Relaxed crystal structures

PdPtF6 (R-3), relaxed in PBE:
{"group": "R-3", "cell": {"a": 5.222, "c": 14.384}, "sites": [["Pd", "3a", 0, 0, 0], ["Pt", "3b", 0, 0, 0.5], ["F", "18f", 0.023, 0.3617, 0.2461]]}

MnPtF6 (R-3), relaxed in PBE:
{"group": "R-3", "cell": {"a": 5.397, "c": 13.933}, "sites": [["Mn", "3a", 0, 0, 0], ["Pt", "3b", 0, 0, 0.5], ["F", "18f", 0.0038, 0.4035, 0.2496]]}

NiPdF6 (R-3), relaxed in PBE:
{"group": "R-3", "cell": {"a": 5.045, "c": 13.59}, "sites": [["Ni", "3a", 0, 0, 0], ["Pd", "3b", 0, 0, 0.5], ["F", "18f", 0.0003, 0.3638, 0.2504]]}

PdF3 (R-3), relaxed in PBE:
{"group": "R-3", "cell": {"a": 5.238, "c": 14.165}, "sites": [["Pd", "3a", 0, 0, 0], ["Pd", "3b", 0, 0, 0.5], ["F", "18f", 0.0097, 0.3717, 0.2481]]}

MnPdF6 (R-3), relaxed in PBE:
{"group": "R-3", "cell": {"a": 5.187, "c": 13.815}, "sites": [["Pd", "3a", 0, 0, 0], ["Mn", "3b", 0, 0, 0.5], ["F", "18f", 0.0324, 0.3888, 0.2434]]}

CoFeF6 (R-3), relaxed in PBE:
{"group": "R-3", "cell": {"a": 5.337, "c": 13.242}, "sites": [["Fe", "3a", 0, 0, 0], ["Co", "3b", 0, 0, 0.5], ["F", "18f", -0.0027, 0.4252, 0.2491]]}

PtF3 (R-3), relaxed in PBE:
{"group": "R-3", "cell": {"a": 5.271, "c": 14.529}, "sites": [["Pt", "3a", 0, 0, 0], ["Pt", "3b", 0, 0, 0.5], ["F", "18f", 0.0134, 0.3666, 0.2473]]}

FeCrF6 (R-3), relaxed in PBE:
{"group": "R-3", "cell": {"a": 5.207, "c": 13.388}, "sites": [["Fe", "3a", 0, 0, 0], ["Cr", "3b", 0, 0, 0.5], ["F", "18f", 0.0071, 0.4085, 0.2487]]}

NiPtCl6 (R-3), relaxed in PBE:
{"group": "R-3", "cell": {"a": 6.028, "c": 16.224}, "sites": [["Ni", "3a", 0, 0, 0], ["Pt", "3b", 0, 0, 0.5], ["Cl", "18f", 0.0049, 0.3501, 0.2503]]}
